Relaxed structures from a DFT study of these cases:
- SnCl4 adsorbed on amorphous Si3N4 with 4.3 NH2 and 4.3 NH per nm²
- the reaction N-H* + SnCl4 → N-SnCl3* + HCl on amorphous Si3N4 with 4.3 NH2 and 4.3 NH per nm²

They can include metastable forms and reference structures, such as a clean host or a free molecule. Learned potentials proposed many of the starting structures, and made any amorphous part.

A slab (Cl3H27N46Si31Sn), relaxed in r2SCAN+rVV10 with the first 39 atoms held:
108
Lattice="10.7284 0 0 0.5929 10.8538 0 0 0 27.5" pbc="T T F"
H 2.188 4.547 6
H 5.754 2.33 6.18
H 10.494 4.26 6.169
H 3.997 7.335 6.398
H 6.981 8.052 6.418
H 3.483 2.948 6.589
H 6.258 10.457 6.727
H 5.228 4.858 6.786
Si 1.007 4.578 6.898
H 1.956 8.568 7.009
H 10.335 1.802 7.178
N 3.734 6.919 7.282
Si 5.192 1.868 7.478
N 3.711 2.662 7.536
N 8.811 6.255 7.483
H 2.967 10.382 7.474
N 5.474 0.144 7.553
H 8.732 0.884 7.606
H 11.187 8.916 7.608
N 0.959 6.191 7.706
Si 7.428 7.49 7.714
N 8.138 0.096 7.828
Si 4.791 5.75 7.882
Si 2.231 7.385 7.867
N 10.335 8.554 8.019
N 1.193 3.546 8.276
Si 10.277 6.88 8.401
N 3.258 10.443 8.433
Si 10.619 2.415 8.501
N 6.178 6.616 8.522
Si 6.696 0.455 8.708
N 6.376 2.136 8.84
Si 2.89 3.427 8.774
Si 9.291 9.658 8.783
Si 8.696 4.95 8.914
N 7.897 8.588 8.904
N 9.094 3.269 8.985
N 3.942 4.813 9.137
N 2.371 7.853 9.543
Si 2.268 0.796 9.614
N 0.549 1.141 9.559
Si 3.488 9.264 9.633
Si 7.489 3.033 9.838
N 9.792 5.971 9.786
N 7.273 4.742 9.888
N 3.099 2.258 9.982
N 4.983 8.629 10.007
Si 6.644 8.916 10.047
Si 6.425 6.203 10.217
N 7.112 10.531 10.346
N 9.657 10.529 10.309
Si 3.933 5.093 10.826
N 3.428 10.564 10.81
Si 10.542 0.26 10.899
Si 1.963 7.076 11.114
N 7.05 7.581 11.092
N 5.012 6.288 11.247
N 2.307 5.343 11.299
Si 10.012 5.764 11.44
N 7.781 2.476 11.469
Si 8.439 10.34 11.507
Si 3.672 2.442 11.603
N 4.655 3.79 11.604
Si 4.698 7.948 11.625
N 0.972 9.672 11.615
N 10.501 4.121 11.793
N 11.108 7.043 11.779
N 4.75 1.264 12.224
Si 9.449 2.747 12.218
N 3.034 7.993 12.153
N 10.498 1.366 12.254
Si 1.433 4.205 12.308
Si 4.376 10.705 12.271
Si 10.636 8.579 12.439
N 8.962 8.871 12.36
N 2.223 2.688 12.527
H 5.094 4.035 12.487
N 8.686 6.003 12.505
Si 7.916 7.522 12.547
Si 6.454 1.756 12.574
N 5.27 9.279 12.588
N 7.415 0.391 12.9
Si 2.138 9.365 12.867
Si 1.284 1.397 13.28
N 2.946 10.828 13.329
H 8.942 5.715 13.45
H 5.722 9.098 13.48
H 7.933 10.689 13.74
N 6.136 2.771 13.933
N 9.129 3.068 13.938
N 0.853 8.809 13.879
N 1.316 4.772 13.998
N 7.074 7.662 14.049
H 8.45 3.813 14.07
H 0.954 5.719 14.096
H 8.776 2.234 14.408
H 5.243 2.579 14.368
H 6.598 6.833 14.383
H 2.208 4.745 14.49
H 6.809 2.965 14.659
H 0.892 8.23 14.704
H 7.643 8.012 14.81
N 0.829 1.788 14.856
Sn 10.749 3.544 15.54
H 1.375 1.333 15.578
Cl 9.612 5.743 15.662
Cl 9.135 2.583 17.023
Cl 1.737 4.103 17.093
